Relaxed structures from a DFT study of a neutral As atom on Si's site in clean Si(001)-2×1

They can include metastable forms and reference structures, such as a clean host or a free molecule. Learned potentials proposed many of the starting structures, and made any amorphous part.

A slab (AsH32Si223, net moment 1 μB), relaxed in r2SCAN+rVV10 with the first 64 atoms held:
256
Lattice="15.3748 0 0 0 15.3748 0 0 0 32.5" pbc="T T F"
H 1.133 1.922 6
H 2.711 1.922 6
H 4.977 1.922 6
H 6.554 1.922 6
H 8.82 1.922 6
H 10.398 1.922 6
H 12.664 1.922 6
H 14.242 1.922 6
H 1.133 5.766 6
H 2.711 5.766 6
H 4.977 5.766 6
H 6.554 5.766 6
H 8.82 5.766 6
H 10.398 5.766 6
H 12.664 5.766 6
H 14.242 5.766 6
H 1.133 9.609 6
H 2.711 9.609 6
H 4.977 9.609 6
H 6.554 9.609 6
H 8.82 9.609 6
H 10.398 9.609 6
H 12.664 9.609 6
H 14.242 9.609 6
H 1.133 13.453 6
H 2.711 13.453 6
H 4.977 13.453 6
H 6.554 13.453 6
H 8.82 13.453 6
H 10.398 13.453 6
H 12.664 13.453 6
H 14.242 13.453 6
Si 0 1.922 6.968
Si 3.844 1.922 6.968
Si 7.687 1.922 6.968
Si 11.531 1.922 6.968
Si 0 5.766 6.968
Si 3.844 5.766 6.968
Si 7.687 5.766 6.968
Si 11.531 5.766 6.968
Si 0 9.609 6.968
Si 3.844 9.609 6.968
Si 7.687 9.609 6.968
Si 11.531 9.609 6.968
Si 0 13.453 6.968
Si 3.844 13.453 6.968
Si 7.687 13.453 6.968
Si 11.531 13.453 6.968
Si 0 0 8.327
Si 3.844 0 8.327
Si 7.687 0 8.327
Si 11.531 0 8.327
Si 0 3.844 8.327
Si 3.844 3.844 8.327
Si 7.687 3.844 8.327
Si 11.531 3.844 8.327
Si 0 7.687 8.327
Si 3.844 7.687 8.327
Si 7.687 7.687 8.327
Si 11.531 7.687 8.327
Si 0 11.531 8.327
Si 3.844 11.531 8.327
Si 7.687 11.531 8.327
Si 11.531 11.531 8.327
Si 1.922 0 9.681
Si 5.766 0 9.688
Si 9.609 0 9.68
Si 13.453 0 9.688
Si 1.922 3.844 9.681
Si 5.766 3.844 9.688
Si 9.61 3.844 9.68
Si 13.453 3.844 9.688
Si 1.921 7.688 9.681
Si 5.766 7.688 9.688
Si 9.609 7.688 9.68
Si 13.453 7.687 9.688
Si 1.922 11.531 9.681
Si 5.766 11.531 9.688
Si 9.61 11.531 9.68
Si 13.453 11.531 9.688
Si 1.922 1.922 11.036
Si 5.766 1.922 11.049
Si 9.61 1.922 11.035
Si 13.453 1.922 11.049
Si 1.921 5.766 11.036
Si 5.766 5.766 11.049
Si 9.61 5.766 11.036
Si 13.453 5.766 11.049
Si 1.921 9.609 11.036
Si 5.766 9.609 11.05
Si 9.61 9.609 11.036
Si 13.453 9.609 11.049
Si 1.921 13.453 11.036
Si 5.766 13.453 11.049
Si 9.61 13.453 11.035
Si 13.453 13.453 11.049
Si 0.007 1.921 12.402
Si 3.836 1.922 12.401
Si 7.696 1.921 12.401
Si 11.523 1.922 12.402
Si 0.007 5.765 12.402
Si 3.836 5.766 12.401
Si 7.696 5.765 12.401
Si 11.523 5.766 12.402
Si 0.007 9.609 12.402
Si 3.836 9.61 12.401
Si 7.696 9.61 12.401
Si 11.523 9.61 12.402
Si 0.007 13.452 12.401
Si 3.836 13.453 12.4
Si 7.696 13.452 12.401
Si 11.523 13.453 12.401
Si 0.013 -0.001 13.761
Si 3.835 0 13.76
Si 7.705 -0.001 13.759
Si 11.522 0 13.761
Si 0.008 3.843 13.761
Si 3.828 3.844 13.759
Si 7.697 3.843 13.76
Si 11.515 3.844 13.76
Si 0.015 7.687 13.761
Si 3.835 7.688 13.76
Si 7.705 7.687 13.759
Si 11.523 7.688 13.761
Si 0.008 11.531 13.762
Si 3.829 11.532 13.76
Si 7.698 11.531 13.761
Si 11.515 11.532 13.76
Si 13.455 0.001 15.097
Si 1.918 3.843 15.144
Si 5.761 3.843 15.092
Si 9.606 3.843 15.146
Si 13.447 3.844 15.094
Si 1.926 7.688 15.144
Si 5.772 7.689 15.091
Si 9.614 7.689 15.146
Si 13.457 7.689 15.096
Si 1.918 11.531 15.144
Si 5.762 11.532 15.093
Si 9.607 11.533 15.147
Si 13.447 11.533 15.095
Si 1.924 15.372 15.143
Si 5.771 15.372 15.091
Si 9.614 15.373 15.146
Si 5.765 1.919 16.437
Si 13.448 1.924 16.445
Si 5.768 5.766 16.438
Si 13.451 5.765 16.443
Si 5.769 9.61 16.44
Si 13.454 9.612 16.443
Si 5.768 13.453 16.443
Si 13.449 13.454 16.446
Si 1.918 1.919 16.511
Si 9.61 1.92 16.516
Si 1.921 5.765 16.513
Si 9.612 5.766 16.515
Si 1.924 9.61 16.514
Si 9.613 9.611 16.517
Si 1.921 13.452 16.514
Si 9.61 13.453 16.519
Si 3.88 1.911 17.829
Si 7.648 1.915 17.833
Si 11.566 1.922 17.844
Si 15.334 1.922 17.836
Si 3.884 5.765 17.831
Si 7.651 5.767 17.835
Si 11.569 5.766 17.842
Si 15.336 5.766 17.836
Si 3.886 9.609 17.835
Si 7.652 9.616 17.837
Si 11.573 9.616 17.841
Si 15.34 9.613 17.837
Si 3.882 13.449 17.834
Si 7.651 13.451 17.842
Si 11.567 13.455 17.847
Si 15.335 13.454 17.837
Si 7.609 -0.001 19.201
Si 11.558 0.004 19.208
Si 15.288 0.001 19.195
Si 3.914 3.836 19.178
Si 7.653 3.84 19.185
Si 11.601 3.846 19.206
Si 15.335 3.845 19.194
Si 3.879 7.685 19.192
Si 7.619 7.691 19.192
Si 11.575 7.692 19.194
Si 15.299 7.689 19.192
Si 3.93 11.529 19.194
Si 7.66 11.532 19.205
Si 11.607 11.534 19.208
Si 15.343 11.534 19.198
Si 3.873 15.368 19.195
Si 1.948 3.838 20.427
Si 9.619 3.834 20.45
Si 1.898 7.687 20.434
Si 9.592 7.722 20.436
Si 1.957 11.531 20.431
Si 1.887 15.371 20.433
Si 9.576 0.002 20.454
Si 9.637 11.538 20.459
Si 5.788 3.814 20.642
Si 13.422 0.003 20.675
Si 13.478 3.844 20.671
Si 5.746 7.704 20.659
Si 13.434 7.696 20.667
Si 5.798 11.527 20.67
Si 13.485 11.538 20.673
Si 5.732 15.359 20.666
Si 9.676 5.788 21.72
Si 1.914 1.92 21.761
Si 9.598 1.922 21.794
Si 1.932 5.759 21.758
Si 1.93 9.61 21.765
Si 9.628 9.621 21.794
Si 1.923 13.451 21.769
Si 9.606 13.46 21.785
Si 5.713 5.747 22.005
Si 5.744 1.907 22.061
Si 13.448 1.926 22.077
Si 13.463 5.773 22.061
Si 5.777 9.612 22.082
Si 13.463 9.615 22.072
Si 5.769 13.444 22.078
Si 13.452 13.458 22.078
As 7.813 5.816 23.249
Si 0.108 1.814 23.313
Si 7.758 1.761 23.314
Si 3.719 2.024 23.307
Si 11.416 2.025 23.32
Si 3.733 5.648 23.324
Si 11.427 5.697 23.299
Si 0.121 5.871 23.308
Si 0.121 9.505 23.309
Si 7.809 9.492 23.312
Si 3.741 9.72 23.31
Si 11.441 9.729 23.317
Si 3.735 13.341 23.313
Si 11.422 13.363 23.316
Si 7.798 13.534 23.319
Si 0.111 13.559 23.314
Si 10.534 0.003 24.04
Si 8.727 3.744 23.972
Si 2.861 7.691 24.041
Si 8.69 11.512 24.034
Si 0.996 3.841 24.05
Si 10.589 7.716 24.075
Si 0.997 11.533 24.053
Si 2.849 15.367 24.051
Si 0.629 -0.001 24.769
Si 3.218 3.832 24.78
Si 10.906 3.872 24.754
Si 0.643 7.686 24.761
Si 8.337 7.689 24.814
Si 3.219 11.53 24.773
Si 10.903 11.543 24.758
Si 8.316 15.347 24.778

A slab (AsH32Si223, net moment 1 μB), relaxed in r2SCAN+rVV10 with the first 64 atoms held:
256
Lattice="15.3748 0 0 0 15.3748 0 0 0 32.5" pbc="T T F"
H 1.133 1.922 6
H 2.711 1.922 6
H 4.977 1.922 6
H 6.554 1.922 6
H 8.82 1.922 6
H 10.398 1.922 6
H 12.664 1.922 6
H 14.242 1.922 6
H 1.133 5.766 6
H 2.711 5.766 6
H 4.977 5.766 6
H 6.554 5.766 6
H 8.82 5.766 6
H 10.398 5.766 6
H 12.664 5.766 6
H 14.242 5.766 6
H 1.133 9.609 6
H 2.711 9.609 6
H 4.977 9.609 6
H 6.554 9.609 6
H 8.82 9.609 6
H 10.398 9.609 6
H 12.664 9.609 6
H 14.242 9.609 6
H 1.133 13.453 6
H 2.711 13.453 6
H 4.977 13.453 6
H 6.554 13.453 6
H 8.82 13.453 6
H 10.398 13.453 6
H 12.664 13.453 6
H 14.242 13.453 6
Si 0 1.922 6.968
Si 3.844 1.922 6.968
Si 7.687 1.922 6.968
Si 11.531 1.922 6.968
Si 0 5.766 6.968
Si 3.844 5.766 6.968
Si 7.687 5.766 6.968
Si 11.531 5.766 6.968
Si 0 9.609 6.968
Si 3.844 9.609 6.968
Si 7.687 9.609 6.968
Si 11.531 9.609 6.968
Si 0 13.453 6.968
Si 3.844 13.453 6.968
Si 7.687 13.453 6.968
Si 11.531 13.453 6.968
Si 0 0 8.327
Si 3.844 0 8.327
Si 7.687 0 8.327
Si 11.531 0 8.327
Si 0 3.844 8.327
Si 3.844 3.844 8.327
Si 7.687 3.844 8.327
Si 11.531 3.844 8.327
Si 0 7.687 8.327
Si 3.844 7.687 8.327
Si 7.687 7.687 8.327
Si 11.531 7.687 8.327
Si 0 11.531 8.327
Si 3.844 11.531 8.327
Si 7.687 11.531 8.327
Si 11.531 11.531 8.327
Si 1.922 0 9.68
Si 5.766 0 9.688
Si 9.609 0 9.68
Si 13.453 0 9.688
Si 1.922 3.843 9.68
Si 5.765 3.844 9.688
Si 9.609 3.844 9.68
Si 13.453 3.844 9.688
Si 1.922 7.688 9.68
Si 5.766 7.688 9.688
Si 9.61 7.688 9.68
Si 13.453 7.688 9.688
Si 1.922 11.531 9.68
Si 5.765 11.531 9.688
Si 9.609 11.531 9.68
Si 13.453 11.532 9.688
Si 1.921 1.922 11.036
Si 5.766 1.922 11.05
Si 9.61 1.922 11.036
Si 13.453 1.921 11.049
Si 1.921 5.765 11.035
Si 5.766 5.766 11.05
Si 9.61 5.766 11.035
Si 13.453 5.766 11.049
Si 1.921 9.61 11.036
Si 5.765 9.61 11.05
Si 9.61 9.61 11.036
Si 13.453 9.61 11.049
Si 1.922 13.453 11.035
Si 5.766 13.453 11.05
Si 9.609 13.453 11.035
Si 13.453 13.453 11.051
Si 0.008 1.921 12.401
Si 3.835 1.921 12.401
Si 7.696 1.92 12.401
Si 11.523 1.921 12.401
Si 0.008 5.765 12.401
Si 3.835 5.765 12.401
Si 7.696 5.766 12.401
Si 11.523 5.766 12.401
Si 0.008 9.61 12.401
Si 3.835 9.611 12.401
Si 7.696 9.61 12.401
Si 11.523 9.611 12.401
Si 0.009 13.453 12.402
Si 3.835 13.453 12.401
Si 7.696 13.453 12.401
Si 11.522 13.453 12.402
Si 0.01 -0.001 13.762
Si 3.827 0 13.76
Si 7.697 -0.001 13.762
Si 11.515 0 13.761
Si 0.015 3.843 13.759
Si 3.833 3.843 13.76
Si 7.705 3.843 13.759
Si 11.523 3.843 13.76
Si 0.008 7.688 13.76
Si 3.826 7.688 13.759
Si 7.697 7.688 13.76
Si 11.516 7.688 13.759
Si 0.016 11.531 13.761
Si 3.834 11.532 13.762
Si 7.704 11.531 13.76
Si 11.521 11.532 13.762
Si 1.919 -0.001 15.148
Si 9.606 -0.001 15.148
Si 1.925 3.842 15.145
Si 5.771 3.841 15.09
Si 9.614 3.842 15.145
Si 13.457 3.843 15.093
Si 1.917 7.689 15.145
Si 5.76 7.69 15.089
Si 9.606 7.689 15.145
Si 13.448 7.688 15.093
Si 1.925 11.532 15.148
Si 5.77 11.533 15.092
Si 9.612 11.532 15.148
Si 13.457 11.534 15.093
Si 5.761 15.373 15.092
Si 13.449 15.372 15.093
Si 5.766 1.921 16.439
Si 13.455 1.919 16.439
Si 5.765 5.766 16.433
Si 13.453 5.766 16.439
Si 5.765 9.61 16.439
Si 13.451 9.612 16.439
Si 5.766 13.453 16.444
Si 13.453 13.453 16.445
Si 1.921 1.922 16.518
Si 9.612 1.922 16.518
Si 1.916 5.765 16.513
Si 9.615 5.766 16.513
Si 1.919 9.609 16.518
Si 9.61 9.609 16.518
Si 1.92 13.453 16.52
Si 9.611 13.453 16.52
Si 3.886 1.915 17.837
Si 7.648 1.913 17.836
Si 11.575 1.917 17.837
Si 15.335 1.919 17.84
Si 3.882 5.765 17.826
Si 7.649 5.766 17.826
Si 11.573 5.767 17.839
Si 15.333 5.764 17.839
Si 3.883 9.618 17.836
Si 7.645 9.616 17.837
Si 11.571 9.612 17.839
Si 15.331 9.614 17.837
Si 3.882 13.452 17.839
Si 7.649 13.454 17.839
Si 11.571 13.452 17.843
Si 15.335 13.454 17.843
Si 11.612 -0.001 19.203
Si 15.34 0 19.204
Si 3.863 3.848 19.187
Si 7.629 3.847 19.184
Si 11.579 3.84 19.191
Si 15.294 3.841 19.197
Si 3.902 7.684 19.184
Si 7.668 7.683 19.187
Si 11.612 7.69 19.197
Si 15.326 7.691 19.191
Si 3.873 11.533 19.203
Si 7.61 11.534 19.2
Si 11.566 11.531 19.203
Si 15.294 11.532 19.202
Si 3.921 15.372 19.2
Si 7.658 15.373 19.203
Si 1.891 3.832 20.442
Si 9.598 3.831 20.428
Si 1.933 7.7 20.428
Si 9.64 7.7 20.442
Si 1.891 11.535 20.447
Si 9.582 11.533 20.443
Si 1.949 15.373 20.443
Si 9.64 15.371 20.447
Si 5.742 3.789 20.632
Si 5.79 7.742 20.632
Si 13.481 0.002 20.68
Si 13.429 3.843 20.677
Si 13.477 7.688 20.677
Si 5.737 11.536 20.667
Si 13.425 11.53 20.679
Si 5.795 15.37 20.667
Si 1.905 5.772 21.734
Si 9.626 5.759 21.734
Si 1.924 1.916 21.779
Si 9.615 1.921 21.77
Si 1.916 9.61 21.77
Si 9.608 9.616 21.779
Si 1.921 13.455 21.779
Si 9.611 13.45 21.779
Si 5.769 1.91 22.089
Si 13.454 1.924 22.083
As 5.766 5.766 22.067
Si 13.453 5.766 22.078
Si 5.763 9.621 22.089
Si 13.452 9.608 22.082
Si 5.766 13.453 22.082
Si 13.453 13.453 22.079
Si 3.735 1.796 23.315
Si 11.417 1.822 23.319
Si 0.116 2.023 23.318
Si 7.807 2.025 23.304
Si 7.875 5.649 23.317
Si 0.121 5.669 23.306
Si 3.656 5.882 23.317
Si 11.41 5.862 23.306
Si 3.724 9.506 23.304
Si 11.415 9.509 23.318
Si 0.114 9.71 23.319
Si 7.796 9.735 23.315
Si 7.797 13.346 23.314
Si 0.111 13.351 23.318
Si 3.734 13.559 23.314
Si 11.42 13.554 23.318
Si 10.525 3.843 24.047
Si 1.007 7.688 24.047
Si 2.858 11.534 24.044
Si 8.674 15.371 24.043
Si 2.867 3.817 24.051
Si 8.664 7.714 24.051
Si 10.538 11.534 24.057
Si 0.993 15.372 24.056
Si 10.891 0.001 24.76
Si 0.648 3.849 24.757
Si 8.293 3.827 24.789
Si 3.238 7.704 24.789
Si 10.882 7.682 24.756
Si 0.641 11.53 24.761
Si 8.315 11.539 24.78
Si 3.216 15.366 24.779

A slab (AsH32Si223, net moment 1 μB), relaxed in r2SCAN+rVV10 with the first 64 atoms held:
256
Lattice="15.3748 0 0 0 15.3748 0 0 0 32.5" pbc="T T F"
H 1.133 1.922 6
H 2.711 1.922 6
H 4.977 1.922 6
H 6.554 1.922 6
H 8.82 1.922 6
H 10.398 1.922 6
H 12.664 1.922 6
H 14.242 1.922 6
H 1.133 5.766 6
H 2.711 5.766 6
H 4.977 5.766 6
H 6.554 5.766 6
H 8.82 5.766 6
H 10.398 5.766 6
H 12.664 5.766 6
H 14.242 5.766 6
H 1.133 9.609 6
H 2.711 9.609 6
H 4.977 9.609 6
H 6.554 9.609 6
H 8.82 9.609 6
H 10.398 9.609 6
H 12.664 9.609 6
H 14.242 9.609 6
H 1.133 13.453 6
H 2.711 13.453 6
H 4.977 13.453 6
H 6.554 13.453 6
H 8.82 13.453 6
H 10.398 13.453 6
H 12.664 13.453 6
H 14.242 13.453 6
Si 0 1.922 6.968
Si 3.844 1.922 6.968
Si 7.687 1.922 6.968
Si 11.531 1.922 6.968
Si 0 5.766 6.968
Si 3.844 5.766 6.968
Si 7.687 5.766 6.968
Si 11.531 5.766 6.968
Si 0 9.609 6.968
Si 3.844 9.609 6.968
Si 7.687 9.609 6.968
Si 11.531 9.609 6.968
Si 0 13.453 6.968
Si 3.844 13.453 6.968
Si 7.687 13.453 6.968
Si 11.531 13.453 6.968
Si 0 0 8.327
Si 3.844 0 8.327
Si 7.687 0 8.327
Si 11.531 0 8.327
Si 0 3.844 8.327
Si 3.844 3.844 8.327
Si 7.687 3.844 8.327
Si 11.531 3.844 8.327
Si 0 7.687 8.327
Si 3.844 7.687 8.327
Si 7.687 7.687 8.327
Si 11.531 7.687 8.327
Si 0 11.531 8.327
Si 3.844 11.531 8.327
Si 7.687 11.531 8.327
Si 11.531 11.531 8.327
Si 1.922 0 9.68
Si 5.765 0 9.688
Si 9.609 0 9.68
Si 13.453 0 9.688
Si 1.922 3.843 9.681
Si 5.766 3.843 9.688
Si 9.61 3.844 9.68
Si 13.453 3.844 9.688
Si 1.922 7.687 9.68
Si 5.765 7.688 9.688
Si 9.609 7.688 9.68
Si 13.453 7.688 9.688
Si 1.922 11.531 9.68
Si 5.766 11.531 9.688
Si 9.609 11.531 9.68
Si 13.453 11.531 9.688
Si 1.922 1.921 11.036
Si 5.765 1.922 11.05
Si 9.61 1.922 11.035
Si 13.453 1.922 11.049
Si 1.921 5.765 11.035
Si 5.766 5.765 11.049
Si 9.61 5.766 11.035
Si 13.453 5.766 11.049
Si 1.922 9.609 11.036
Si 5.766 9.61 11.05
Si 9.61 9.61 11.035
Si 13.453 9.61 11.05
Si 1.922 13.453 11.035
Si 9.609 13.453 11.036
Si 5.766 13.453 11.05
Si 13.453 13.453 11.051
Si 0.008 1.921 12.401
Si 3.835 1.921 12.401
Si 7.696 1.921 12.401
Si 11.523 1.921 12.401
Si 0.008 5.765 12.401
Si 3.835 5.766 12.401
Si 7.696 5.765 12.401
Si 11.523 5.766 12.401
Si 0.008 9.61 12.401
Si 3.835 9.61 12.401
Si 7.696 9.611 12.401
Si 11.523 9.61 12.401
Si 0.009 13.453 12.402
Si 3.835 13.453 12.401
Si 7.696 13.453 12.402
Si 11.522 13.453 12.402
Si 0.016 0 13.761
Si 3.834 0 13.762
Si 7.704 -0.001 13.76
Si 11.521 0 13.761
Si 0.008 3.843 13.76
Si 3.826 3.843 13.758
Si 7.697 3.843 13.76
Si 11.516 3.844 13.759
Si 0.015 7.687 13.76
Si 3.834 7.688 13.76
Si 7.705 7.688 13.758
Si 11.523 7.689 13.76
Si 0.01 11.531 13.761
Si 3.827 11.532 13.76
Si 7.698 11.531 13.762
Si 11.515 11.532 13.761
Si 9.613 0 15.148
Si 1.917 3.842 15.145
Si 5.76 3.842 15.089
Si 9.606 3.843 15.145
Si 13.448 3.842 15.093
Si 1.925 7.688 15.145
Si 5.771 7.69 15.089
Si 9.614 7.689 15.145
Si 13.457 7.689 15.093
Si 1.919 11.531 15.148
Si 5.761 11.533 15.092
Si 9.606 11.533 15.148
Si 13.449 11.534 15.093
Si 1.925 15.373 15.148
Si 5.77 15.373 15.093
Si 13.456 15.373 15.093
Si 5.765 1.921 16.439
Si 13.45 1.919 16.439
Si 5.766 5.765 16.434
Si 13.453 5.766 16.44
Si 5.766 9.61 16.439
Si 13.456 9.612 16.439
Si 5.766 13.453 16.444
Si 13.453 13.453 16.445
Si 1.918 1.922 16.517
Si 9.61 1.923 16.518
Si 1.916 5.765 16.513
Si 9.615 5.766 16.513
Si 1.922 9.608 16.518
Si 9.613 9.61 16.518
Si 1.919 13.452 16.519
Si 9.612 13.454 16.519
Si 3.883 1.913 17.835
Si 7.645 1.917 17.837
Si 11.571 1.918 17.84
Si 15.33 1.916 17.837
Si 3.882 5.765 17.827
Si 7.649 5.766 17.827
Si 11.572 5.765 17.839
Si 15.333 5.766 17.839
Si 3.886 9.614 17.837
Si 7.647 9.618 17.836
Si 11.575 9.615 17.837
Si 15.336 9.613 17.84
Si 3.881 13.452 17.838
Si 7.65 13.453 17.838
Si 11.571 13.455 17.844
Si 15.334 13.452 17.843
Si 7.611 -0.002 19.199
Si 11.566 0.001 19.206
Si 15.292 -0.001 19.203
Si 3.902 3.845 19.185
Si 7.668 3.848 19.188
Si 11.611 3.841 19.197
Si 15.327 3.84 19.189
Si 3.863 7.683 19.188
Si 7.629 7.686 19.185
Si 11.579 7.691 19.189
Si 15.295 7.69 19.196
Si 3.921 11.533 19.2
Si 7.659 11.534 19.202
Si 11.613 11.532 19.203
Si 15.34 11.53 19.204
Si 3.873 15.372 19.2
Si 9.582 0 20.445
Si 1.932 3.829 20.428
Si 9.64 3.833 20.443
Si 1.891 7.698 20.444
Si 9.599 7.703 20.427
Si 1.949 11.533 20.443
Si 9.641 11.535 20.446
Si 1.891 15.37 20.444
Si 5.79 3.79 20.632
Si 5.741 7.742 20.632
Si 13.425 0.001 20.681
Si 13.477 3.841 20.676
Si 13.429 7.689 20.676
Si 5.795 11.534 20.666
Si 13.481 11.532 20.68
Si 5.736 15.371 20.664
Si 1.904 5.756 21.734
Si 9.627 5.775 21.733
Si 1.917 1.919 21.77
Si 9.606 1.918 21.782
Si 1.924 9.615 21.78
Si 9.616 9.611 21.772
Si 1.923 13.451 21.777
Si 9.609 13.455 21.779
Si 5.76 1.907 22.087
Si 13.453 1.925 22.084
As 5.766 5.766 22.07
Si 13.452 5.766 22.073
Si 5.77 9.622 22.09
Si 13.454 9.607 22.082
Si 5.765 13.454 22.078
Si 13.454 13.452 22.082
Si 0.115 1.813 23.318
Si 7.793 1.798 23.318
Si 3.723 2.026 23.304
Si 11.417 2.025 23.319
Si 3.658 5.648 23.315
Si 11.409 5.673 23.306
Si 0.12 5.856 23.307
Si 7.875 5.884 23.314
Si 0.115 9.508 23.319
Si 7.807 9.503 23.304
Si 3.737 9.735 23.315
Si 11.417 9.716 23.321
Si 3.733 13.349 23.314
Si 11.421 13.354 23.316
Si 0.113 13.555 23.316
Si 7.796 13.555 23.314
Si 10.539 0.001 24.049
Si 1.007 3.837 24.048
Si 8.662 3.818 24.048
Si 2.87 7.713 24.047
Si 10.525 7.693 24.05
Si 8.673 11.531 24.045
Si 0.995 11.532 24.055
Si 2.855 15.373 24.051
Si 3.24 3.828 24.79
Si 10.881 3.854 24.754
Si 0.652 7.678 24.751
Si 8.291 7.702 24.791
Si 3.219 11.541 24.779
Si 10.891 11.535 24.763
Si 0.636 15.371 24.767
Si 8.317 15.364 24.775
